Relaxed structures: Cmc21 BaZnF4(010) on Fd-3m Mg2GeO4(110)

2 cells of BaZnF4(010) on 1 of Mg2GeO4(110), with [001] along [1-10]; the film is strained by +0.8% and −2.4% in the plane and +1.1% along its normal. The learned potential PET-MAD placed the film on the substrate, for up to three pairs of terminations. DFT then relaxed up to 6 Å on each side of the interface, with the rest of the substrate held and the rest of the film rigid, and the same atoms of each slab alone.

The interface (12 Ba, 48 F, 14 Ge, 28 Mg, 56 O and 12 Zn atoms), relaxed in r2SCAN+rVV10:
170
Lattice="5.813 0 0 0 8.2208 0 0 0 56" pbc="T T F"
O 5.524 0.49 6.746
Mg 3.732 8.115 6.818
O 2.497 1.212 7.078
O 1.515 7.002 8.345
O 4.389 6.987 8.329
Ge 0.138 8.104 8.28
Ge 2.799 2.208 8.419
O 4.234 3.234 8.415
O 1.434 3.309 8.47
Mg 1.44 5.15 8.814
Mg 4.329 5.1 8.757
Mg 5.754 2.958 9.703
O 0.042 0.932 9.753
Mg 2.935 7.283 9.793
O 2.915 1.078 9.872
O 5.776 5.124 10.016
O 2.908 5.2 10.045
Mg 1.46 1.031 11.312
Mg 4.362 1.029 11.317
O 1.438 3.066 11.346
O 4.372 3.061 11.338
O 1.457 7.21 11.339
O 4.354 7.224 11.341
Ge 2.903 4.057 11.406
Ge 5.807 6.214 11.409
O 0 1.03 12.804
O 2.907 1.026 12.804
Mg 0 3.083 12.806
O 0 5.136 12.809
O 2.907 5.14 12.809
Mg 2.907 7.193 12.806
Ge 0 0 14.26
Ge 2.907 2.055 14.26
O 1.45 3.085 14.26
O 4.362 3.085 14.26
Mg 1.453 5.138 14.26
Mg 4.36 5.138 14.26
O 1.456 7.191 14.26
O 4.357 7.191 14.26
O 0 1.03 15.716
O 2.907 1.026 15.716
Mg 0 3.083 15.713
O 0 5.136 15.71
O 2.907 5.14 15.71
Mg 2.907 7.193 15.713
Mg 1.453 1.028 17.166
Mg 4.36 1.028 17.166
O 1.45 3.081 17.166
O 4.362 3.081 17.166
Ge 2.907 4.11 17.166
Ge 0 6.166 17.166
O 1.456 7.195 17.166
O 4.357 7.195 17.166
O 0 1.03 18.617
O 2.907 1.026 18.617
Mg 0 3.083 18.619
O 0 5.136 18.622
O 2.907 5.14 18.622
Mg 2.907 7.193 18.619
Ge 0 0 20.073
Ge 2.907 2.055 20.073
O 1.45 3.085 20.073
O 4.362 3.085 20.073
Mg 1.453 5.138 20.073
Mg 4.36 5.138 20.073
O 1.456 7.191 20.073
O 4.357 7.191 20.073
O 0 1.03 21.529
O 2.907 1.026 21.529
Mg 0 3.083 21.526
O 0 5.136 21.523
O 2.907 5.14 21.523
Mg 2.907 7.193 21.526
Ge 2.906 4.07 22.937
Ge 5.812 6.203 22.933
Mg 1.464 1.034 22.997
Mg 4.354 1.031 23
O 1.442 3.074 22.998
O 4.367 3.069 22.991
O 1.46 7.204 22.993
O 4.35 7.207 23.015
O 5.789 5.117 24.342
O 2.903 5.191 24.325
O 0.015 0.949 24.447
O 2.911 1.068 24.49
Mg 5.787 2.967 24.607
Mg 2.905 7.278 24.57
Mg 1.447 5.118 25.584
Mg 4.339 5.11 25.611
Ge 2.873 2.188 25.943
O 1.457 3.249 25.912
O 4.282 3.237 25.904
O 1.423 7.01 25.933
Ge 0.055 8.109 25.887
O 4.373 7.008 26.051
O 5.543 0.793 27.29
O 2.699 1.233 27.35
Mg 3.89 8.039 27.807
F 2.507 7.334 29.031
F 2.408 3.973 29.068
Ba 1.026 1.643 29.24
F 5.054 7.473 29.399
F 5.254 3.742 29.456
Ba 0.879 5.633 30.299
F 3.655 1.487 30.419
Zn 3.656 3.559 30.541
Zn 3.592 7.698 30.747
F 3.538 5.676 31.143
F 1.741 7.917 31.515
F 1.874 3.414 31.58
F 4.763 3.526 32.256
F 4.728 7.788 32.34
F 0.748 5.66 33.017
Zn 0.776 3.533 33.22
Zn 0.774 7.77 33.247
F 0.724 1.542 33.333
Ba 3.892 5.64 34.041
Ba 3.878 1.558 34.086
F 2.322 3.604 34.423
F 2.322 7.715 34.423
F 5.403 3.589 34.835
F 5.403 7.7 34.835
F 2.498 1.529 36.288
F 2.498 5.639 36.288
F 5.23 1.55 36.704
F 5.23 5.66 36.704
Ba 0.98 3.594 37.071
Ba 0.98 7.705 37.071
Zn 3.68 1.531 37.904
Zn 3.68 5.641 37.904
F 3.625 3.589 38.081
F 3.625 7.699 38.081
F 1.802 1.533 38.769
F 1.802 5.644 38.769
F 4.71 1.528 39.594
F 4.71 5.639 39.594
F 0.72 3.591 40.282
F 0.72 7.701 40.282
Zn 0.774 1.534 40.459
Zn 0.774 5.644 40.459
Ba 3.886 3.596 41.291
Ba 3.886 7.707 41.291
F 2.322 1.549 41.661
F 2.322 5.659 41.661
F 5.403 1.534 42.074
F 5.403 5.645 42.074
F 2.498 3.584 43.526
F 2.498 7.694 43.526
F 5.23 3.605 43.942
F 5.23 7.715 43.942
Ba 0.98 1.539 44.31
Ba 0.98 5.649 44.31
Zn 3.677 3.595 45.127
Zn 3.677 7.705 45.127
F 3.629 1.54 45.34
F 3.629 5.651 45.34
F 1.851 3.595 46.053
F 1.851 7.706 46.053
F 4.838 3.591 46.723
F 4.838 7.702 46.723
F 0.8 1.54 47.553
F 0.8 5.651 47.553
Zn 0.852 3.595 47.815
Zn 0.852 7.706 47.815
Ba 3.949 1.539 48.321
Ba 3.949 5.65 48.321
F 2.488 3.594 48.852
F 2.488 7.705 48.852
F 5.351 3.595 49.261
F 5.351 7.706 49.261

The strained slab of Cmc21 BaZnF4(010) alone (12 Ba, 48 F and 12 Zn atoms), relaxed in r2SCAN+rVV10:
72
Lattice="5.813 0 0 0 8.2208 0 0 0 33.6" pbc="T T F"
F 2.429 3.602 6.722
F 2.429 7.694 6.723
F 5.392 3.586 7.114
F 5.394 7.709 7.116
Ba 1.044 1.537 7.668
Ba 1.022 5.648 7.681
Zn 3.758 3.594 8.151
Zn 3.759 7.702 8.151
F 3.711 1.538 8.423
F 3.72 5.648 8.424
F 1.954 3.589 9.271
F 1.954 7.699 9.27
F 4.781 3.593 9.907
F 4.781 7.703 9.907
F 0.736 1.536 10.635
F 0.737 5.648 10.634
Zn 0.78 3.591 10.863
Zn 0.78 7.703 10.862
Ba 3.882 1.537 11.627
Ba 3.881 5.648 11.627
F 2.335 3.598 12.04
F 2.335 7.708 12.04
F 5.416 3.583 12.452
F 5.416 7.693 12.452
F 2.51 1.522 13.905
F 2.51 5.633 13.905
F 5.242 1.543 14.321
F 5.242 5.654 14.321
Ba 0.993 3.588 14.688
Ba 0.993 7.698 14.688
Zn 3.693 1.524 15.521
Zn 3.693 5.635 15.521
F 3.638 3.582 15.697
F 3.638 7.692 15.697
F 1.815 1.526 16.386
F 1.815 5.637 16.386
F 4.723 1.522 17.211
F 4.723 5.632 17.211
F 0.733 3.584 17.899
F 0.733 7.694 17.899
Zn 0.787 1.527 18.076
Zn 0.787 5.637 18.076
Ba 3.899 3.59 18.908
Ba 3.899 7.7 18.908
F 2.335 1.542 19.278
F 2.335 5.653 19.278
F 5.416 1.528 19.691
F 5.416 5.638 19.691
F 2.51 3.577 21.143
F 2.51 7.688 21.143
F 5.242 3.598 21.559
F 5.242 7.709 21.559
Ba 0.993 1.533 21.927
Ba 0.993 5.643 21.927
Zn 3.69 3.588 22.743
Zn 3.69 7.698 22.743
F 3.642 1.533 22.957
F 3.642 5.644 22.957
F 1.864 3.589 23.669
F 1.864 7.699 23.669
F 4.851 3.585 24.34
F 4.851 7.695 24.34
F 0.812 1.534 25.17
F 0.812 5.644 25.17
Zn 0.865 3.589 25.432
Zn 0.865 7.699 25.432
Ba 3.962 1.533 25.938
Ba 3.962 5.643 25.938
F 2.501 3.588 26.469
F 2.501 7.698 26.469
F 5.364 3.589 26.878
F 5.364 7.699 26.878

The interface (12 Ba, 48 F, 14 Ge, 28 Mg, 56 O and 12 Zn atoms), relaxed in r2SCAN+rVV10:
170
Lattice="5.813 0 0 0 8.2208 0 0 0 56" pbc="T T F"
O 2.907 1.043 6.97
Mg 2.905 7.395 6.997
O 2.904 5.51 7.058
Ge 2.905 2.056 8.351
Mg 1.589 5.014 8.372
Mg 4.221 5.012 8.371
O 1.411 7.191 8.373
O 4.403 7.188 8.372
O 1.477 3.071 8.455
O 4.332 3.071 8.457
Ge 0 8.011 8.842
Mg 5.812 3.098 9.749
O 5.811 5.191 9.777
O 2.906 0.982 9.885
O 2.906 5.163 9.93
Mg 2.905 7.173 9.881
O -0.001 1.071 9.96
O 1.438 3.105 11.345
O 4.374 3.105 11.345
Ge 2.906 4.101 11.336
Ge 5.811 6.112 11.319
O 1.418 7.195 11.294
O 4.393 7.195 11.294
Mg 1.488 1.073 11.351
Mg 4.324 1.074 11.351
O 0 1.03 12.787
O 2.907 1.026 12.787
Mg 0 3.083 12.79
O 0 5.136 12.792
O 2.907 5.14 12.792
Mg 2.907 7.193 12.79
Ge 0 0 14.243
Ge 2.907 2.055 14.243
O 1.45 3.085 14.243
O 4.362 3.085 14.243
Mg 1.453 5.138 14.243
Mg 4.36 5.138 14.243
O 1.456 7.191 14.243
O 4.357 7.191 14.243
O 0 1.03 15.699
O 2.907 1.026 15.699
Mg 0 3.083 15.696
O 0 5.136 15.693
O 2.907 5.14 15.693
Mg 2.907 7.193 15.696
Mg 1.453 1.028 17.149
Mg 4.36 1.028 17.149
O 1.45 3.081 17.149
O 4.362 3.081 17.149
Ge 2.907 4.11 17.149
Ge 0 6.166 17.149
O 1.456 7.195 17.149
O 4.357 7.195 17.149
O 0 1.03 18.6
O 2.907 1.026 18.6
Mg 0 3.083 18.603
O 0 5.136 18.605
O 2.907 5.14 18.605
Mg 2.907 7.193 18.603
Ge 0 0 20.056
Ge 2.907 2.055 20.056
O 1.45 3.085 20.056
O 4.362 3.085 20.056
Mg 1.453 5.138 20.056
Mg 4.36 5.138 20.056
O 1.456 7.191 20.056
O 4.357 7.191 20.056
O 0 1.03 21.512
O 2.907 1.026 21.512
Mg 0 3.083 21.509
O 0 5.136 21.506
O 2.907 5.14 21.506
Mg 2.907 7.193 21.509
Mg 1.484 1.066 22.949
Mg 4.33 1.066 22.952
O 1.442 3.103 22.957
O 4.374 3.103 22.953
Ge 2.908 4.104 22.964
Ge 5.812 6.121 22.975
O 1.426 7.194 23.001
O 4.384 7.193 22.993
O 0.003 1.048 24.365
O 2.903 0.991 24.405
O 2.906 5.165 24.377
Mg 2.906 7.183 24.439
Mg 0.009 3.095 24.537
O 0.008 5.195 24.514
Ge 0.007 7.984 25.488
O 1.478 3.083 25.836
O 4.335 3.086 25.805
Ge 2.911 2.083 25.902
Mg 1.591 5.02 25.94
Mg 4.24 5.019 25.923
O 4.387 7.177 25.899
O 1.432 7.186 25.951
O 2.932 1.082 27.298
O 2.924 5.446 27.272
Mg 2.957 7.387 27.424
F 4.511 7.417 28.791
F 4.598 3.329 28.927
F 1.728 7.429 29.086
F 1.69 3.292 29.246
Ba 3.155 1.349 29.874
Ba 3.129 5.263 29.853
Zn 0.114 3.306 30.308
Zn 0.102 7.42 30.262
F 0.106 1.207 30.527
F 0.124 5.41 30.492
F 4.167 7.411 31.377
F 4.227 3.312 31.482
F 1.224 3.313 32.019
F 1.234 7.418 31.979
F 2.962 1.251 32.842
F 2.96 5.366 32.858
Zn 3.006 3.311 33.026
Zn 3.012 7.417 32.991
Ba 0.294 1.251 33.771
Ba 0.293 5.368 33.773
F 4.561 3.315 34.182
F 4.561 7.426 34.182
F 1.829 3.301 34.594
F 1.829 7.411 34.594
F 4.737 1.24 36.047
F 4.737 5.35 36.047
F 1.656 1.261 36.463
F 1.656 5.371 36.463
Ba 3.219 3.305 36.83
Ba 3.219 7.416 36.83
Zn 0.106 1.242 37.663
Zn 0.106 5.352 37.663
F 0.051 3.3 37.839
F 0.051 7.41 37.839
F 4.041 1.244 38.527
F 4.041 5.355 38.527
F 1.136 1.24 39.353
F 1.136 5.35 39.353
F 2.959 3.302 40.041
F 2.959 7.412 40.041
Zn 3.013 1.245 40.218
Zn 3.013 5.355 40.218
Ba 0.312 3.307 41.05
Ba 0.312 7.418 41.05
F 4.561 1.26 41.42
F 4.561 5.37 41.42
F 1.829 1.245 41.833
F 1.829 5.356 41.833
F 4.737 3.295 43.285
F 4.737 7.406 43.285
F 1.656 3.316 43.701
F 1.656 7.426 43.701
Ba 3.219 1.25 44.069
Ba 3.219 5.361 44.069
Zn 0.103 3.306 44.885
Zn 0.103 7.416 44.885
F 0.055 1.251 45.099
F 0.055 5.362 45.099
F 4.09 3.307 45.811
F 4.09 7.417 45.811
F 1.264 3.302 46.482
F 1.264 7.413 46.482
F 3.039 1.252 47.312
F 3.039 5.362 47.312
Zn 3.091 3.306 47.574
Zn 3.091 7.417 47.574
Ba 0.375 1.251 48.08
Ba 0.375 5.361 48.08
F 4.728 3.305 48.611
F 4.728 7.416 48.611
F 1.777 3.306 49.02
F 1.777 7.417 49.02
